Relaxed crystal structures

K2SO4 (Pnma), relaxed in r2SCAN+rVV10:
{"group": "Pnma", "cell": {"a": 7.399, "b": 5.678, "c": 9.939}, "sites": [["K", "4c", 0.0136, 0.25, 0.2005], ["K", "4c", 0.3306, 0.25, 0.9088], ["S", "4c", 0.266, 0.25, 0.5797], ["O", "4c", 0.2017, 0.25, 0.4378], ["O", "4c", 0.4656, 0.25, 0.5851], ["O", "8d", 0.1947, 0.0366, 0.648]]}

KPd2O3 (R-3m), relaxed in r2SCAN+rVV10:
{"group": "R-3m", "cell": {"a": 6.101, "c": 18.252}, "sites": [["K", "6c", 0, 0, 0.1705], ["Pd", "3a", 0, 0, 0], ["Pd", "9e", 0.5, 0, 0], ["O", "18h", 0.8337, 0.1663, 0.0553]]}

KFe3O6 (C2/m), relaxed in r2SCAN+rVV10:
{"group": "C2/m", "cell": {"a": 4.954, "b": 8.881, "c": 6.569, "beta": 104.64}, "sites": [["K", "2d", 0, 0.5, 0.5], ["Fe", "2a", 0, 0, 0], ["Fe", "4g", 0, 0.3364, 0], ["O", "4i", 0.7186, 0, 0.1627], ["O", "8j", 0.742, 0.3315, 0.1534]]}
